Relaxed structures: Pm-3m NdCd(110) on P-43m Cu3VS4(110)

2 cells of NdCd(110) on 1 of Cu3VS4(110), with [1-10] along [001]; the film is strained by −1.2% and −1.2% in the plane and +1.4% along its normal. The learned potential PET-MAD placed the film on the substrate, for up to three pairs of terminations. DFT then relaxed up to 6 Å on each side of the interface, with the rest of the substrate held and the rest of the film rigid, and the same atoms of each slab alone.

The interface (10 Cd, 18 Cu, 10 Nd, 24 S and 6 V atoms), relaxed in r2SCAN+rVV10:
68
Lattice="5.3421 0 0 0 7.5549 0 0 0 48" pbc="T T F"
S 3.956 0.12 6.546
Cu 2.902 1.986 6.908
S 1.426 5.793 8.318
Cu 0 0.023 8.357
S 1.362 1.861 8.44
V 2.669 7.538 8.352
Cu 2.628 5.657 10.246
S 3.94 7.523 10.157
Cu 2.695 1.869 10.284
S 3.943 3.78 10.362
S 1.397 1.975 12.161
Cu 0 3.777 12.161
V 2.671 3.777 12.161
S 1.397 5.58 12.161
Cu 2.671 1.889 14.049
S 3.945 3.777 13.963
Cu 2.671 5.666 14.049
S 3.945 0 14.136
Cu 0 0 15.938
V 2.671 0 15.938
S 1.397 1.802 15.938
S 1.397 5.753 15.938
S 3.945 0 17.74
Cu 2.671 1.889 17.827
Cu 2.671 5.666 17.827
S 3.945 3.777 17.913
S 1.397 1.975 19.716
Cu 0 3.777 19.716
V 2.671 3.777 19.716
S 1.397 5.58 19.716
S 3.945 3.777 21.518
Cu 2.671 1.889 21.604
Cu 2.671 5.666 21.604
S 3.945 0 21.691
V 2.662 0.008 23.492
S 1.371 1.799 23.47
S 1.388 5.762 23.487
Cu 5.328 7.55 23.502
S 3.965 3.786 25.181
Cu 2.653 1.892 25.315
Cu 2.688 5.699 25.33
S 3.958 0.031 25.353
Cu 0.092 3.771 26.85
V 2.773 3.798 27.035
S 1.452 1.98 27.348
S 1.452 5.614 27.362
Cu 3.865 6.929 27.691
S 4.06 3.718 28.842
Nd 1.268 0.022 29.366
Nd 1.326 3.789 29.743
Cd 3.978 6.043 30.265
Cd 3.969 1.569 30.357
Cd 1.308 1.79 32.446
Cd 1.31 5.842 32.361
Nd 4.005 3.83 32.745
Nd 3.981 0.001 32.948
Nd 1.315 0.017 35.465
Cd 3.986 1.906 35.465
Nd 1.315 3.795 35.465
Cd 3.986 5.683 35.465
Nd 3.981 0.013 38.179
Nd 3.981 3.791 38.179
Cd 1.309 1.908 38.555
Cd 1.309 5.685 38.555
Cd 3.987 1.906 40.891
Cd 3.987 5.683 40.891
Nd 1.317 0.02 41.264
Nd 1.317 3.797 41.264

The strained slab of Pm-3m NdCd(110) alone (10 Cd and 10 Nd atoms), relaxed in r2SCAN+rVV10:
20
Lattice="5.3421 0 0 0 7.5549 0 0 0 25.6" pbc="T T F"
Nd 1.3 0.019 7.44
Cd 3.971 1.908 7.372
Nd 1.3 3.797 7.441
Cd 3.971 5.685 7.372
Nd 3.976 0.019 10.04
Nd 3.976 3.797 10.04
Cd 1.305 1.908 10.092
Cd 1.305 5.685 10.092
Nd 1.301 0.019 12.793
Cd 3.972 1.908 12.793
Nd 1.301 3.797 12.793
Cd 3.972 5.686 12.793
Nd 3.967 0.016 15.507
Nd 3.967 3.793 15.507
Cd 1.295 1.91 15.883
Cd 1.295 5.687 15.883
Cd 3.973 1.908 18.219
Cd 3.973 5.685 18.219
Nd 1.302 0.022 18.592
Nd 1.302 3.8 18.592
